Relaxed structures from a DFT study of cyclo[CH2CH2CH2CH2CH] adsorbed on Al/Co-terminated CoAl(110)

They can include metastable forms and reference structures, such as a clean host or a free molecule. Learned potentials proposed many of the starting structures, and made any amorphous part.

A slab (Al32C5Co32H9), relaxed in rev-vdW-DF2 with the first 32 atoms held:
78
Lattice="9.8332 0 0 -3.2777 9.2708 0 0 0 25" pbc="T T F"
Al 0 0 6
Co 2.458 0 6
Al 4.917 0 6
Co 7.375 0 6
Co -0.819 2.318 6
Al 1.639 2.318 6
Co 4.097 2.318 6
Al 6.555 2.318 6
Al -1.639 4.635 6
Co 0.819 4.635 6
Al 3.278 4.635 6
Co 5.736 4.635 6
Co -2.458 6.953 6
Al 0 6.953 6
Co 2.458 6.953 6
Al 4.917 6.953 6
Co 0.819 1.159 8.007
Al 3.278 1.159 8.007
Co 5.736 1.159 8.007
Al 8.194 1.159 8.007
Al 0 3.477 8.007
Co 2.458 3.477 8.007
Al 4.917 3.477 8.007
Co 7.375 3.477 8.007
Co -0.819 5.794 8.007
Al 1.639 5.794 8.007
Co 4.097 5.794 8.007
Al 6.555 5.794 8.007
Al -1.639 8.112 8.007
Co 0.819 8.112 8.007
Al 3.278 8.112 8.007
Co 5.736 8.112 8.007
Al 4.902 0.008 10.009
Co -0.811 2.31 9.984
Al 1.639 2.314 10.013
Co 4.09 2.323 9.994
Al 6.55 2.323 9.993
Al -1.624 4.628 10.01
Co 0.831 4.631 9.993
Co 5.726 4.649 10.01
Co 2.472 6.94 9.997
Al 0.004 6.951 10.001
Al 4.916 6.959 10.036
Co 7.352 6.969 10.025
Co -0.828 9.269 9.997
Co 4.112 9.262 10.001
Al 3.282 4.64 10.052
Al 6.552 9.264 10.056
Co 5.746 1.184 11.923
Co 7.36 3.454 11.919
Co -0.786 5.808 11.923
Co 0.802 8.093 11.933
Co 0.841 1.175 11.958
Al 8.185 1.196 12.039
Co 2.437 3.441 11.955
Al 3.187 8.168 12.009
Al -0.018 3.486 12.142
Al 4.901 3.467 12.102
Al 6.641 5.734 12.053
Al 1.649 5.783 12.119
Co 4.146 5.881 12.074
Al -1.605 8.113 12.11
Al 3.3 1.142 12.155
Co 5.74 8.02 12.208
H 5.669 8.893 13.594
H 4.183 6.134 13.791
C 5.257 6.599 13.76
H 6.741 4.976 14.312
C 5.209 8.005 14.316
H 4.191 8.38 14.51
C 6.158 5.805 14.758
H -1.923 7.078 14.772
C 7.046 6.856 15.421
H 5.485 5.331 15.496
C 6.132 8.078 15.548
H -3.154 9.03 15.613
H 7.447 6.52 16.388
H 5.5 7.992 16.447

A slab (Al32C5Co32H9), relaxed in rev-vdW-DF2 with the first 32 atoms held:
78
Lattice="9.8332 0 0 -3.2777 9.2708 0 0 0 25" pbc="T T F"
Al 0 0 6
Co 2.458 0 6
Al 4.917 0 6
Co 7.375 0 6
Co -0.819 2.318 6
Al 1.639 2.318 6
Co 4.097 2.318 6
Al 6.555 2.318 6
Al -1.639 4.635 6
Co 0.819 4.635 6
Al 3.278 4.635 6
Co 5.736 4.635 6
Co -2.458 6.953 6
Al 0 6.953 6
Co 2.458 6.953 6
Al 4.917 6.953 6
Co 0.819 1.159 8.007
Al 3.278 1.159 8.007
Co 5.736 1.159 8.007
Al 8.194 1.159 8.007
Al 0 3.477 8.007
Co 2.458 3.477 8.007
Al 4.917 3.477 8.007
Co 7.375 3.477 8.007
Co -0.819 5.794 8.007
Al 1.639 5.794 8.007
Co 4.097 5.794 8.007
Al 6.555 5.794 8.007
Al -1.639 8.112 8.007
Co 0.819 8.112 8.007
Al 3.278 8.112 8.007
Co 5.736 8.112 8.007
Co 2.453 0.005 9.994
Al 4.912 0.004 9.992
Co -0.809 2.314 9.993
Co 4.089 2.331 10.009
Al 6.569 2.312 10.011
Al -1.637 4.635 10.003
Co 0.831 4.623 9.998
Al 3.275 4.64 10.035
Co 5.711 4.649 10.026
Co 2.472 6.944 10.001
Al -0.014 6.96 10.012
Co 7.367 6.952 9.998
Al -3.276 9.268 10.011
Co 4.106 9.265 9.983
Al 1.644 2.323 10.051
Al 4.913 6.947 10.054
Co 5.719 1.135 11.915
Co 7.406 3.492 11.927
Co -0.837 5.775 11.936
Co 0.83 8.139 11.924
Co 0.8 1.125 11.953
Al 1.551 5.851 12.021
Al 3.271 8.148 12.039
Co 5.76 8.132 11.953
Al 3.264 1.151 12.102
Al 8.177 1.169 12.138
Al 4.997 3.417 12.066
Al 0.009 3.465 12.119
Co 2.505 3.563 12.071
Al 6.586 5.795 12.113
Co 4.09 5.717 12.177
Al -1.616 8.096 12.153
H 4.048 6.538 13.642
H 2.558 3.814 13.825
C 3.638 4.231 13.758
C 3.646 5.643 14.335
H 5.546 3.241 14.403
H 2.634 5.99 14.607
C 4.501 3.38 14.751
H 4.081 2.369 14.863
H 5.637 5.852 15.185
C 4.612 5.641 15.533
C 4.518 4.202 16.046
H 4.345 6.403 16.278
H 3.575 4.054 16.598
H 5.348 3.925 16.712

A slab (Al32C5Co32H9), relaxed in rev-vdW-DF2 with the first 32 atoms held:
78
Lattice="9.8332 0 0 -3.2777 9.2708 0 0 0 25" pbc="T T F"
Al 0 0 6
Co 2.458 0 6
Al 4.917 0 6
Co 7.375 0 6
Co -0.819 2.318 6
Al 1.639 2.318 6
Co 4.097 2.318 6
Al 6.555 2.318 6
Al -1.639 4.635 6
Co 0.819 4.635 6
Al 3.278 4.635 6
Co 5.736 4.635 6
Co -2.458 6.953 6
Al 0 6.953 6
Co 2.458 6.953 6
Al 4.917 6.953 6
Co 0.819 1.159 8.007
Al 3.278 1.159 8.007
Co 5.736 1.159 8.007
Al 8.194 1.159 8.007
Al 0 3.477 8.007
Co 2.458 3.477 8.007
Al 4.917 3.477 8.007
Co 7.375 3.477 8.007
Co -0.819 5.794 8.007
Al 1.639 5.794 8.007
Co 4.097 5.794 8.007
Al 6.555 5.794 8.007
Al -1.639 8.112 8.007
Co 0.819 8.112 8.007
Al 3.278 8.112 8.007
Co 5.736 8.112 8.007
Co 7.364 0.003 9.998
Al 9.819 0.011 10.018
Co -0.822 2.329 10
Al 1.64 2.317 9.998
Co 4.103 2.309 9.998
Al 6.558 2.322 10.016
Co 0.813 4.635 9.99
Al 3.292 4.626 10.018
Co 5.747 4.637 10
Al -0.005 6.946 10.027
Co 7.375 6.948 9.989
Co 2.447 6.96 10.001
Al 4.914 6.954 9.998
Co -0.81 9.263 10.001
Al -1.631 4.648 10.059
Al 1.635 9.266 10.054
Co 0.836 1.205 11.931
Co 2.443 3.43 11.928
Co 4.134 5.826 11.931
Co 5.696 8.083 11.927
Co 5.757 1.19 11.954
Co 7.364 3.462 11.964
Al 1.719 5.727 12.043
Co 0.763 8.034 12.047
Al -1.73 8.165 12.041
Al 3.294 1.139 12.129
Al 8.219 1.148 12.137
Al -0.02 3.515 12.14
Al 4.897 3.497 12.137
Al 6.596 5.789 12.14
Co -0.724 5.931 12.096
Al 3.252 8.122 12.13
H 0.627 7.853 13.716
C -0.07 6.875 13.806
H 1.776 5.74 14.424
H -1.754 8.245 14.41
C 0.777 6.031 14.803
C -1.15 7.401 14.795
H 0.234 5.093 15.004
H -1.856 6.58 14.999
H 1.801 7.505 16.036
H -0.093 8.86 16.016
C 0.887 6.894 16.076
C -0.376 7.798 16.067
H 0.952 6.271 16.979
H -0.991 7.67 16.969

A slab (Al32C5Co32H9), relaxed in rev-vdW-DF2 with the first 32 atoms held:
78
Lattice="9.8332 0 0 -3.2777 9.2708 0 0 0 25" pbc="T T F"
Al 0 0 6
Co 2.458 0 6
Al 4.917 0 6
Co 7.375 0 6
Co -0.819 2.318 6
Al 1.639 2.318 6
Co 4.097 2.318 6
Al 6.555 2.318 6
Al -1.639 4.635 6
Co 0.819 4.635 6
Al 3.278 4.635 6
Co 5.736 4.635 6
Co -2.458 6.953 6
Al 0 6.953 6
Co 2.458 6.953 6
Al 4.917 6.953 6
Co 0.819 1.159 8.007
Al 3.278 1.159 8.007
Co 5.736 1.159 8.007
Al 8.194 1.159 8.007
Al 0 3.477 8.007
Co 2.458 3.477 8.007
Al 4.917 3.477 8.007
Co 7.375 3.477 8.007
Co -0.819 5.794 8.007
Al 1.639 5.794 8.007
Co 4.097 5.794 8.007
Al 6.555 5.794 8.007
Al -1.639 8.112 8.007
Co 0.819 8.112 8.007
Al 3.278 8.112 8.007
Co 5.736 8.112 8.007
Co 2.453 0.006 9.992
Al 4.913 0.003 9.998
Co -0.812 2.311 9.985
Al 1.642 2.322 10.049
Co 4.077 2.336 10.018
Al 6.569 2.307 10.008
Al -1.639 4.636 9.997
Co 0.837 4.627 10.003
Co 5.713 4.648 10.017
Co 2.477 6.941 10.004
Al -0.011 6.962 10.01
Co 7.367 6.955 9.99
Al -3.276 9.268 10.009
Co 4.104 9.263 9.986
Al 3.274 4.638 10.061
Al 4.912 6.946 10.052
Co 0.802 1.125 11.948
Co 5.728 1.14 11.925
Co 7.394 3.487 11.922
Co -0.826 5.781 11.928
Co 0.825 8.129 11.928
Co 5.758 8.133 11.947
Al 5.005 3.416 12.036
Al 1.571 5.851 12.028
Al 3.284 1.128 12.097
Al 8.177 1.167 12.147
Al -0.034 3.47 12.053
Co 2.482 3.507 12.139
Al 6.599 5.794 12.077
Al 3.262 8.151 12.056
Co 4.068 5.75 12.195
Al -1.62 8.097 12.152
H 4.165 6.606 13.645
H 1.799 3.245 13.695
C 3.876 4.302 13.8
H 4.724 3.631 14.074
C 2.591 3.748 14.407
C 4.135 5.671 14.398
H 1.11 5.348 14.515
H 5.142 5.742 14.833
H 2.821 2.893 15.063
C 1.907 4.911 15.144
C 3.013 5.948 15.418
H 2.631 6.979 15.356
H 1.414 4.572 16.066
H 3.432 5.813 16.427

A slab (Al32C5Co32H9), relaxed in rev-vdW-DF2 with the first 32 atoms held:
78
Lattice="9.8332 0 0 -3.2777 9.2708 0 0 0 25" pbc="T T F"
Al 0 0 6
Co 2.458 0 6
Al 4.917 0 6
Co 7.375 0 6
Co -0.819 2.318 6
Al 1.639 2.318 6
Co 4.097 2.318 6
Al 6.555 2.318 6
Al -1.639 4.635 6
Co 0.819 4.635 6
Al 3.278 4.635 6
Co 5.736 4.635 6
Co -2.458 6.953 6
Al 0 6.953 6
Co 2.458 6.953 6
Al 4.917 6.953 6
Co 0.819 1.159 8.007
Al 3.278 1.159 8.007
Co 5.736 1.159 8.007
Al 8.194 1.159 8.007
Al 0 3.477 8.007
Co 2.458 3.477 8.007
Al 4.917 3.477 8.007
Co 7.375 3.477 8.007
Co -0.819 5.794 8.007
Al 1.639 5.794 8.007
Co 4.097 5.794 8.007
Al 6.555 5.794 8.007
Al -1.639 8.112 8.007
Co 0.819 8.112 8.007
Al 3.278 8.112 8.007
Co 5.736 8.112 8.007
Co 2.452 0.01 9.998
Al 4.915 0.001 9.998
Co -0.808 2.315 9.998
Co 4.087 2.325 10.001
Al 6.57 2.307 10.018
Al -1.638 4.634 9.998
Co 0.83 4.629 10.001
Al 3.282 4.641 10.027
Co 5.734 4.641 9.989
Al -0.014 6.963 10.017
Co 2.464 6.953 9.989
Co 7.363 6.952 9.999
Co 4.1 9.26 10
Al 6.553 9.268 10.017
Al 1.643 2.324 10.057
Al 4.908 6.942 10.057
Co 5.72 1.113 11.93
Co 7.414 3.505 11.928
Co -0.856 5.763 11.929
Co 0.834 8.158 11.927
Co 0.799 1.13 11.956
Al 5.007 3.422 12.04
Al 1.559 5.861 12.04
Co 5.747 8.126 11.963
Al 3.262 1.179 12.133
Al 8.17 1.171 12.136
Al 0.025 3.468 12.132
Co 2.518 3.559 12.061
Co 4.004 5.662 12.089
Al 6.515 5.8 12.133
Al -1.619 8.092 12.136
Al 3.297 8.074 12.135
H 2.636 3.719 13.718
C 3.313 4.705 13.807
H 1.708 6.229 14.335
H 5.303 3.753 14.355
C 4.425 4.255 14.803
C 2.487 5.588 14.792
H 5.635 6.053 15.015
H 3.728 7.363 15.01
H 3.987 3.525 15.511
H 1.952 4.921 15.496
C 4.818 5.539 15.548
C 3.538 6.417 15.543
H 5.176 5.318 16.564
H 3.196 6.674 16.555
